Relaxed structures from a DFT study of interstitial Si at the Si core of the Frank partial of vacancy type in SiC (P63mc)

They can include metastable forms and reference structures, such as a clean host or a free molecule. Learned potentials proposed many of the starting structures, and made any amorphous part.

The defect in the dipole's cell (C360Si361, charge +2), relaxed in r2SCAN:
721
Lattice="15.9459 -19.0004 0.0069 16.0182 19.0004 0.1043 0 0 12.3107" pbc="T T T"
C 15.934 -9.078 0.031
Si 19.466 -8.444 0.047
C 14.188 -6.495 0.047
C 21.252 -8.991 0.05
C 19.466 -6.558 0.067
Si 15.97 -5.936 0.063
Si 21.213 -5.89 0.077
C 16.016 -4.065 0.095
C 21.213 -4.032 0.096
C 10.705 -3.711 0.063
Si 17.772 -3.445 0.1
Si 22.937 -3.394 0.129
Si 12.541 -3.339 0.095
C 17.849 -1.569 0.132
Si 16.109 -0.937 0.144
C 8.992 2.869 0.116
C 24.698 3.103 0.104
C 19.482 3.42 0.124
Si 10.733 3.75 0.147
Si 21.238 3.987 0.109
Si 16.024 4.06 0.136
C 10.691 5.611 0.111
Si 7.125 5.75 0.065
C 21.276 5.842 0.089
C 16.009 5.933 0.112
Si 12.458 6.38 0.112
Si 17.767 6.574 0.103
C 7.131 7.66 0.065
C 12.469 8.262 0.094
C 17.77 8.464 0.085
Si 10.661 8.688 0.086
Si 15.993 9.08 0.087
C 10.662 10.578 0.068
C 12.684 -1.513 0.173
C 22.993 -1.55 0.202
Si 10.975 -0.869 0.225
Si 21.242 -0.937 0.163
C 16.115 0.93 0.17
C 21.219 0.902 0.169
Si 14.378 1.552 0.192
Si 19.49 1.552 0.156
C 14.289 3.412 0.15
C 11.041 0.92 0.284
Si 9.222 1.027 0.393
Si 24.298 1.359 0.428
Si 6.368 0.229 1.224
C 7.999 -3.321 1.407
Si 4.469 -2.307 1.423
C 4.508 -0.357 1.35
Si 0.839 0.325 1.446
C 16.809 -16.751 1.481
C 18.631 -14.198 1.524
C 13.243 -14.045 1.51
Si 15.046 -13.489 1.52
Si 20.418 -13.516 1.549
C 15.045 -11.574 1.545
C 9.735 -11.106 1.523
Si 13.288 -10.829 1.539
C 7.946 -8.393 1.502
Si 11.511 -8.153 1.539
C 6.166 -5.678 1.478
Si 7.971 -5.227 1.463
C 2.64 -2.903 1.452
C 25.384 0.359 1.499
Si 27.3 0.512 1.546
C 6.36 2.287 1.48
Si 2.688 2.881 1.476
C 20.407 -11.585 1.574
Si 18.612 -10.999 1.564
C 18.596 -9.1 1.582
C 13.263 -8.939 1.556
C 23.928 -8.739 1.603
Si 16.826 -8.462 1.576
Si 22.116 -8.313 1.599
C 16.834 -6.573 1.6
C 22.114 -6.444 1.611
C 11.514 -6.272 1.555
Si 18.595 -5.947 1.61
Si 13.331 -5.837 1.588
Si 23.866 -5.739 1.622
C 18.624 -4.072 1.635
C 13.388 -3.988 1.63
C 23.849 -3.924 1.63
Si 15.167 -3.422 1.639
Si 20.364 -3.42 1.645
Si 9.815 -3.012 1.605
Si 25.491 -2.992 1.618
C 29.133 -2.934 1.589
Si 24.201 -1.15 1.61
C 30.962 -0.307 1.576
C 27.391 2.501 1.592
Si 29.222 3.026 1.595
Si 8.044 3.311 1.63
Si 23.864 3.841 1.618
C 8.035 5.224 1.616
C 23.933 5.662 1.617
C 18.641 5.931 1.643
Si 25.759 6.003 1.61
Si 9.781 6.102 1.643
Si 15.124 6.54 1.648
Si 20.414 6.507 1.631
C 9.801 7.989 1.627
Si 7.986 8.376 1.606
C 15.124 8.428 1.629
C 20.421 8.387 1.617
Si 23.996 8.72 1.612
Si 13.33 8.946 1.629
Si 18.657 9.077 1.62
C 13.32 10.851 1.611
C 18.645 10.975 1.606
Si 11.512 11.306 1.604
Si 22.204 11.413 1.602
Si 16.863 11.633 1.606
C 11.495 13.239 1.592
C 16.848 13.555 1.59
Si 13.233 14.089 1.593
Si 18.648 14.172 1.581
Si 15.008 16.753 1.574
C 15.262 -1.557 1.681
C 20.432 -1.555 1.692
Si 13.536 -0.916 1.71
Si 18.685 -0.941 1.683
C 13.561 0.927 1.741
C 18.692 0.926 1.709
Si 22.138 1.534 1.681
Si 16.946 1.565 1.706
C 11.678 3.325 1.698
C 16.891 3.44 1.676
C 22.083 3.376 1.656
Si 13.406 3.994 1.685
Si 18.633 4.058 1.665
C 13.372 5.846 1.654
C 9.946 -1.179 1.793
Si 11.822 1.509 1.797
C 8.764 -0.069 2.043
C 7.287 -0.562 2.612
Si 7.185 -2.513 2.902
Si 3.591 0.306 2.925
C 14.067 -16.696 3.023
Si 15.902 -16.096 3.025
Si 8.846 -7.853 3.042
C 8.83 -5.955 3.02
Si 5.317 -4.949 3.01
C 5.352 -3.006 2.971
C 1.75 -0.326 2.97
Si 24.69 1.231 2.982
C 3.604 2.238 3.005
Si 5.419 2.909 3.029
C 15.926 -14.174 3.053
Si 17.726 -13.556 3.066
Si 12.391 -13.307 3.053
C 17.721 -11.639 3.095
C 12.382 -11.397 3.074
Si 15.946 -10.973 3.089
Si 21.268 -10.887 3.123
Si 10.639 -10.573 3.064
C 15.934 -9.079 3.109
C 21.252 -8.998 3.131
C 10.599 -8.685 3.072
Si 14.175 -8.372 3.101
Si 19.471 -8.44 3.126
Si 24.803 -8.049 3.15
C 19.475 -6.55 3.145
C 14.188 -6.495 3.125
Si 15.971 -5.936 3.141
Si 10.657 -5.576 3.094
Si 26.525 -5.268 3.149
C 10.703 -3.712 3.14
C 26.499 -3.327 3.144
Si 28.187 -2.338 3.126
C 28.13 -0.279 3.089
Si 30.021 0.354 3.105
C 24.682 3.057 3.126
Si 26.573 3.315 3.138
C 5.393 4.874 3.081
C 26.598 5.229 3.147
Si 7.125 5.749 3.143
C 7.132 7.659 3.142
C 10.669 10.57 3.146
C 21.305 10.845 3.144
C 15.978 10.983 3.148
Si 14.18 11.553 3.148
Si 19.541 11.586 3.142
C 14.153 13.496 3.134
C 19.533 13.505 3.124
Si 15.941 14.185 3.128
C 15.921 16.114 3.113
Si 17.749 16.749 3.096
C 24.807 -6.178 3.153
Si 21.228 -5.877 3.152
C 16.015 -4.065 3.173
C 21.244 -4.006 3.167
Si 17.771 -3.444 3.178
Si 12.539 -3.339 3.173
Si 22.982 -3.34 3.159
C 17.842 -1.57 3.212
C 12.68 -1.513 3.25
C 23.148 -1.431 3.15
Si 16.106 -0.937 3.222
Si 21.35 -0.921 3.201
C 16.117 0.929 3.244
Si 19.559 1.557 3.238
C 8.992 2.869 3.194
C 14.29 3.413 3.227
C 19.492 3.422 3.205
Si 10.733 3.75 3.225
Si 21.239 3.998 3.2
Si 16.026 4.06 3.213
C 10.692 5.611 3.189
C 16.01 5.933 3.189
C 21.276 5.853 3.175
Si 23.069 6.345 3.153
Si 12.459 6.379 3.19
Si 17.768 6.573 3.18
C 23.077 8.209 3.153
C 12.472 8.259 3.171
C 17.77 8.464 3.163
Si 10.665 8.684 3.164
Si 21.321 8.959 3.154
Si 15.993 9.08 3.164
Si 10.972 -0.869 3.302
C 21.348 0.921 3.263
Si 14.379 1.552 3.268
C 11.039 0.92 3.361
Si 9.22 1.027 3.47
Si 6.368 0.229 4.302
C 4.51 -0.358 4.429
Si 7.971 -5.227 4.542
C 7.999 -3.322 4.485
C 2.64 -2.904 4.53
Si 4.47 -2.307 4.501
Si 0.824 0.323 4.517
C 25.345 0.407 4.481
C 16.803 -16.754 4.557
C 18.628 -14.2 4.601
C 13.242 -14.045 4.587
Si 15.044 -13.49 4.596
Si 20.417 -13.518 4.627
C 15.044 -11.575 4.622
C 9.733 -11.106 4.6
Si 18.611 -10.999 4.641
Si 13.288 -10.829 4.617
C 13.263 -8.939 4.632
C 7.946 -8.39 4.582
Si 11.511 -8.153 4.618
C 11.513 -6.272 4.633
C 6.166 -5.678 4.556
C 30.93 -0.309 4.641
Si 27.264 0.513 4.607
C 6.36 2.287 4.558
Si 2.685 2.879 4.552
Si 14.995 16.752 4.65
C 20.406 -11.588 4.653
C 18.597 -9.099 4.658
C 23.927 -8.746 4.684
Si 16.827 -8.462 4.653
Si 22.118 -8.311 4.675
C 16.837 -6.572 4.676
C 22.116 -6.44 4.687
Si 18.6 -5.943 4.686
Si 13.331 -5.837 4.665
Si 23.864 -5.724 4.688
C 18.634 -4.067 4.708
C 13.386 -3.988 4.707
C 23.844 -3.9 4.69
Si 15.164 -3.422 4.715
Si 20.38 -3.409 4.707
Si 9.815 -3.013 4.683
Si 25.498 -2.985 4.687
C 29.124 -2.935 4.666
C 20.475 -1.542 4.727
Si 24.225 -1.124 4.654
Si 18.71 -0.941 4.74
C 27.386 2.508 4.664
Si 29.214 3.025 4.67
Si 8.044 3.311 4.708
C 22.087 3.36 4.741
Si 23.867 3.808 4.678
Si 18.633 4.058 4.742
C 8.036 5.224 4.695
C 23.933 5.645 4.674
C 13.372 5.846 4.732
C 18.64 5.932 4.721
Si 25.756 6.001 4.692
Si 9.781 6.101 4.721
Si 15.124 6.54 4.725
Si 20.411 6.514 4.71
C 9.802 7.988 4.705
Si 7.986 8.373 4.685
C 15.125 8.426 4.707
C 20.418 8.391 4.696
Si 23.996 8.726 4.692
Si 13.332 8.944 4.707
Si 18.656 9.079 4.698
C 13.322 10.847 4.69
C 18.644 10.976 4.684
Si 11.515 11.301 4.687
Si 22.204 11.414 4.681
Si 16.863 11.633 4.684
C 11.5 13.224 4.681
C 16.847 13.554 4.669
Si 13.228 14.087 4.672
Si 18.647 14.171 4.659
C 15.254 -1.557 4.755
Si 13.531 -0.916 4.786
C 13.559 0.927 4.815
C 18.707 0.926 4.767
Si 16.954 1.564 4.771
C 11.677 3.325 4.775
C 16.892 3.439 4.752
Si 13.406 3.994 4.762
C 9.946 -1.179 4.871
Si 11.821 1.51 4.873
Si 22.18 1.517 4.878
C 8.764 -0.069 5.121
C 7.288 -0.562 5.691
Si 24.491 1.274 5.865
C 5.352 -3.006 6.049
Si 7.185 -2.513 5.98
C 1.746 -0.326 6.042
Si 3.589 0.305 6
C 14.061 -16.696 6.099
Si 15.898 -16.097 6.101
C 15.924 -14.175 6.131
Si 17.725 -13.556 6.143
Si 12.39 -13.303 6.13
Si 10.64 -10.575 6.143
Si 8.847 -7.853 6.122
C 8.83 -5.955 6.099
Si 5.318 -4.95 6.088
C 3.603 2.238 6.082
Si 5.418 2.909 6.106
C 17.721 -11.639 6.172
C 12.385 -11.393 6.152
Si 15.946 -10.973 6.166
Si 21.268 -10.886 6.2
C 15.933 -9.079 6.185
C 21.252 -8.996 6.208
C 10.599 -8.686 6.151
Si 14.175 -8.373 6.178
Si 19.47 -8.439 6.202
Si 24.801 -8.043 6.224
C 14.188 -6.495 6.201
C 19.474 -6.55 6.222
C 24.803 -6.168 6.226
Si 15.971 -5.936 6.217
Si 21.226 -5.874 6.225
Si 10.657 -5.576 6.172
Si 26.521 -5.261 6.226
C 16.015 -4.065 6.247
C 21.24 -4.004 6.24
C 10.704 -3.712 6.218
Si 17.772 -3.444 6.247
Si 22.976 -3.328 6.218
C 26.491 -3.319 6.23
Si 28.177 -2.333 6.201
C 23.131 -1.427 6.2
C 28.107 -0.276 6.159
Si 30.006 0.355 6.175
C 24.699 3.086 6.177
Si 26.554 3.321 6.205
C 5.393 4.874 6.159
C 26.607 5.236 6.223
Si 7.125 5.749 6.221
C 21.274 5.852 6.25
Si 23.072 6.332 6.223
C 7.131 7.659 6.222
C 23.079 8.2 6.228
C 12.471 8.26 6.249
C 17.77 8.465 6.241
Si 10.664 8.686 6.243
Si 21.322 8.956 6.233
Si 15.993 9.08 6.242
C 10.667 10.573 6.228
C 21.306 10.844 6.222
C 15.977 10.984 6.227
Si 14.18 11.554 6.225
Si 19.542 11.585 6.22
C 14.153 13.497 6.213
C 19.533 13.504 6.201
Si 15.94 14.186 6.205
C 15.918 16.115 6.188
Si 17.747 16.749 6.171
Si 12.539 -3.339 6.25
C 17.842 -1.569 6.266
C 12.681 -1.513 6.328
Si 16.105 -0.937 6.288
Si 21.328 -0.923 6.269
C 16.114 0.929 6.309
Si 14.378 1.553 6.339
Si 19.518 1.554 6.32
C 8.992 2.869 6.272
C 14.289 3.413 6.303
C 19.484 3.422 6.284
Si 10.733 3.75 6.302
Si 21.234 3.999 6.272
Si 16.024 4.06 6.288
C 10.692 5.611 6.267
C 16.009 5.933 6.266
Si 12.459 6.379 6.268
Si 17.767 6.574 6.258
Si 10.973 -0.868 6.38
C 11.04 0.92 6.438
C 21.261 0.91 6.364
Si 9.221 1.027 6.548
Si 6.368 0.229 7.379
C 25.259 0.436 7.38
C 4.508 -0.358 7.505
C 16.804 -16.752 7.633
C 6.167 -5.679 7.634
Si 7.971 -5.227 7.62
C 7.999 -3.321 7.563
C 2.64 -2.904 7.607
Si 4.469 -2.307 7.578
Si 0.829 0.325 7.588
Si 27.21 0.539 7.648
C 6.36 2.287 7.636
Si 2.686 2.88 7.629
C 18.629 -14.199 7.678
C 13.241 -14.046 7.664
Si 15.043 -13.49 7.674
Si 20.417 -13.516 7.705
C 15.044 -11.575 7.7
C 20.406 -11.585 7.731
C 9.734 -11.111 7.678
Si 18.611 -10.998 7.717
Si 13.288 -10.829 7.695
C 18.597 -9.099 7.735
C 13.263 -8.939 7.711
Si 16.825 -8.462 7.73
C 7.946 -8.396 7.66
Si 11.511 -8.154 7.696
C 11.514 -6.272 7.711
Si 13.331 -5.837 7.743
C 29.123 -2.928 7.742
Si 24.192 -1.102 7.705
C 30.94 -0.306 7.705
C 27.378 2.508 7.733
Si 29.21 3.024 7.743
Si 23.87 3.805 7.732
C 16.848 13.555 7.746
Si 18.648 14.172 7.737
Si 14.999 16.754 7.724
C 23.926 -8.738 7.763
Si 22.116 -8.308 7.751
C 16.834 -6.574 7.753
C 22.113 -6.437 7.764
Si 18.595 -5.947 7.762
Si 23.86 -5.718 7.756
C 18.622 -4.073 7.783
C 13.388 -3.987 7.785
C 23.838 -3.895 7.758
Si 15.167 -3.422 7.792
Si 20.361 -3.421 7.774
Si 9.815 -3.012 7.761
Si 25.479 -2.961 7.762
C 15.263 -1.556 7.831
C 20.422 -1.56 7.775
Si 18.676 -0.941 7.803
C 18.66 0.925 7.841
Si 16.928 1.565 7.847
Si 8.044 3.311 7.786
C 16.885 3.441 7.829
C 22.08 3.365 7.811
Si 13.405 3.994 7.839
Si 18.627 4.061 7.819
C 8.036 5.224 7.772
C 23.936 5.639 7.752
C 13.371 5.846 7.81
C 18.639 5.933 7.799
Si 25.76 5.994 7.768
Si 9.781 6.102 7.798
Si 15.123 6.541 7.803
Si 20.412 6.509 7.789
C 9.8 7.99 7.783
Si 7.985 8.378 7.763
C 15.123 8.428 7.785
C 20.42 8.388 7.775
Si 23.997 8.717 7.77
Si 13.33 8.947 7.784
Si 18.657 9.078 7.777
C 13.319 10.852 7.768
C 18.645 10.975 7.762
Si 11.511 11.308 7.767
Si 22.204 11.412 7.759
Si 16.863 11.633 7.762
C 11.494 13.241 7.765
Si 13.229 14.093 7.75
C 9.947 -1.179 7.949
Si 13.536 -0.915 7.863
C 13.561 0.927 7.891
Si 22.097 1.523 7.927
C 11.677 3.325 7.852
Si 11.822 1.51 7.95
C 8.765 -0.069 8.198
Si 24.381 1.29 8.734
C 7.288 -0.562 8.768
C 5.352 -3.006 9.127
Si 7.185 -2.513 9.057
C 1.746 -0.324 9.118
Si 3.59 0.306 9.077
C 14.068 -16.687 9.175
Si 15.905 -16.091 9.178
C 15.927 -14.171 9.208
Si 17.727 -13.554 9.22
Si 12.389 -13.305 9.207
C 17.722 -11.638 9.25
C 12.384 -11.395 9.229
Si 15.947 -10.971 9.243
Si 10.638 -10.579 9.221
C 10.599 -8.689 9.229
Si 8.847 -7.855 9.198
C 8.831 -5.956 9.176
Si 10.657 -5.575 9.249
Si 5.318 -4.95 9.166
C 22.999 -1.476 9.219
C 28.148 -0.257 9.219
Si 30.04 0.364 9.234
C 3.603 2.239 9.159
Si 5.419 2.91 9.183
C 24.704 3.047 9.247
C 5.393 4.875 9.236
Si 17.749 16.751 9.248
Si 21.268 -10.883 9.279
C 15.934 -9.078 9.262
C 21.253 -8.989 9.287
Si 14.175 -8.372 9.256
Si 19.468 -8.441 9.28
Si 24.796 -8.032 9.304
C 19.469 -6.553 9.3
C 14.187 -6.495 9.279
C 24.795 -6.145 9.307
Si 15.97 -5.936 9.295
Si 21.217 -5.879 9.301
Si 26.515 -5.252 9.309
C 16.015 -4.065 9.326
C 21.22 -4.016 9.316
C 10.705 -3.711 9.296
Si 17.772 -3.445 9.328
Si 12.541 -3.339 9.328
Si 22.938 -3.344 9.264
C 26.476 -3.264 9.313
Si 28.198 -2.314 9.278
Si 21.232 -0.938 9.309
C 8.993 2.869 9.349
Si 26.555 3.302 9.274
Si 21.235 3.989 9.349
C 26.605 5.221 9.304
C 10.691 5.611 9.345
Si 7.124 5.75 9.299
C 21.275 5.843 9.331
C 16.008 5.934 9.345
Si 23.077 6.313 9.307
Si 12.458 6.381 9.345
Si 17.766 6.574 9.336
C 7.131 7.661 9.299
C 23.081 8.187 9.308
C 12.468 8.263 9.327
C 17.769 8.465 9.318
Si 10.66 8.689 9.32
Si 21.324 8.952 9.311
Si 15.992 9.081 9.32
C 10.661 10.579 9.304
C 21.308 10.841 9.3
C 15.977 10.984 9.304
Si 14.18 11.556 9.302
Si 19.543 11.584 9.297
C 14.155 13.5 9.289
C 19.534 13.504 9.279
Si 15.942 14.187 9.282
C 15.921 16.117 9.263
C 17.847 -1.57 9.353
C 12.685 -1.512 9.406
Si 16.107 -0.936 9.371
C 16.107 0.93 9.393
C 21.192 0.897 9.402
Si 14.373 1.552 9.42
Si 19.472 1.555 9.384
C 14.287 3.413 9.382
C 19.478 3.422 9.359
Si 10.734 3.75 9.38
Si 16.021 4.061 9.367
Si 10.975 -0.869 9.458
C 11.042 0.92 9.516
Si 9.223 1.027 9.626
Si 6.368 0.229 10.457
Si 25.378 0.185 10.469
C 7.999 -3.321 10.64
C 4.508 -0.357 10.582
C 16.807 -16.75 10.711
C 13.252 -14.032 10.743
C 7.946 -8.396 10.736
C 6.167 -5.679 10.711
Si 7.971 -5.227 10.697
C 2.64 -2.903 10.684
Si 4.47 -2.307 10.655
Si 0.833 0.328 10.668
C 6.36 2.287 10.713
Si 2.688 2.881 10.707
C 18.63 -14.198 10.756
Si 15.052 -13.482 10.752
Si 20.418 -13.516 10.782
C 15.048 -11.57 10.778
C 20.406 -11.585 10.808
C 9.729 -11.12 10.755
Si 18.611 -10.999 10.795
Si 13.289 -10.828 10.771
C 18.595 -9.1 10.813
C 13.264 -8.939 10.788
C 23.925 -8.737 10.837
Si 16.825 -8.463 10.808
Si 22.12 -8.299 10.829
Si 11.512 -8.153 10.772
C 16.833 -6.573 10.832
C 22.12 -6.416 10.842
C 11.514 -6.272 10.788
Si 18.593 -5.948 10.841
Si 13.332 -5.837 10.821
Si 23.868 -5.683 10.84
C 23.837 -3.8 10.847
Si 9.816 -3.012 10.838
Si 25.501 -2.92 10.843
C 29.132 -2.926 10.818
C 30.942 -0.302 10.789
Si 27.529 0.578 10.834
C 27.409 2.539 10.83
Si 29.24 3.052 10.827
Si 23.878 3.732 10.827
C 8.035 5.224 10.85
C 23.935 5.593 10.836
Si 25.754 5.981 10.844
Si 7.984 8.378 10.839
Si 23.997 8.716 10.845
C 13.32 10.852 10.844
C 18.645 10.975 10.839
Si 11.513 11.308 10.84
Si 22.205 11.412 10.836
Si 16.864 11.633 10.839
C 11.498 13.239 10.833
C 16.849 13.556 10.823
Si 13.234 14.092 10.825
Si 18.649 14.172 10.814
Si 15.006 16.757 10.802
C 18.624 -4.072 10.865
C 13.388 -3.987 10.863
Si 15.168 -3.422 10.871
Si 20.365 -3.425 10.866
C 15.264 -1.556 10.913
C 20.445 -1.558 10.891
Si 23.636 -1.135 10.886
Si 13.537 -0.915 10.943
Si 18.683 -0.943 10.899
C 18.658 0.923 10.927
Si 22.038 1.473 10.924
Si 16.926 1.564 10.931
Si 8.044 3.311 10.863
C 11.678 3.325 10.931
C 22.087 3.313 10.883
C 16.884 3.44 10.908
Si 13.405 3.994 10.918
Si 18.625 4.06 10.897
C 13.371 5.847 10.888
C 18.638 5.932 10.876
Si 9.78 6.103 10.876
Si 15.123 6.541 10.881
Si 20.411 6.509 10.865
C 9.799 7.991 10.86
C 15.123 8.428 10.863
C 20.419 8.387 10.851
Si 13.33 8.947 10.862
Si 18.656 9.078 10.854
C 9.948 -1.179 11.026
C 13.562 0.927 10.974
Si 11.823 1.51 11.03
C 23.736 0.719 11.152
C 8.765 -0.069 11.276
C 7.288 -0.562 11.845
Si 7.185 -2.513 12.135
Si 5.318 -4.95 12.243
C 5.352 -3.006 12.204
C 1.747 -0.324 12.198
Si 3.59 0.307 12.155
C 3.604 2.239 12.237
C 14.079 -16.687 12.257
Si 15.911 -16.089 12.259
C 15.929 -14.17 12.287
Si 17.729 -13.553 12.3
Si 12.392 -13.301 12.286
C 17.723 -11.637 12.328
C 12.385 -11.393 12.307
Si 15.947 -10.971 12.323
Si 10.639 -10.577 12.295
C 10.599 -8.688 12.304
Si 14.175 -8.372 12.334
Si 8.847 -7.854 12.274
C 8.831 -5.956 12.253
Si 10.657 -5.575 12.326
Si 5.419 2.91 12.261
C 5.393 4.875 12.314
C 15.922 16.117 12.343
Si 17.75 16.751 12.327
Si 21.268 -10.884 12.354
Si 24.798 -8.035 12.374
C 24.796 -6.148 12.373
Si 26.518 -5.256 12.371
C 26.485 -3.26 12.366
Si 28.217 -2.322 12.361
C 28.226 -0.269 12.367
Si 30.075 0.361 12.357
Si 26.558 3.315 12.384
C 26.608 5.229 12.383
Si 23.076 6.317 12.376
C 23.08 8.19 12.381
Si 21.324 8.953 12.386
C 21.307 10.842 12.377
C 15.978 10.984 12.381
Si 14.181 11.555 12.38
Si 19.542 11.585 12.375
C 14.155 13.499 12.366
C 19.533 13.504 12.357
Si 15.943 14.187 12.36
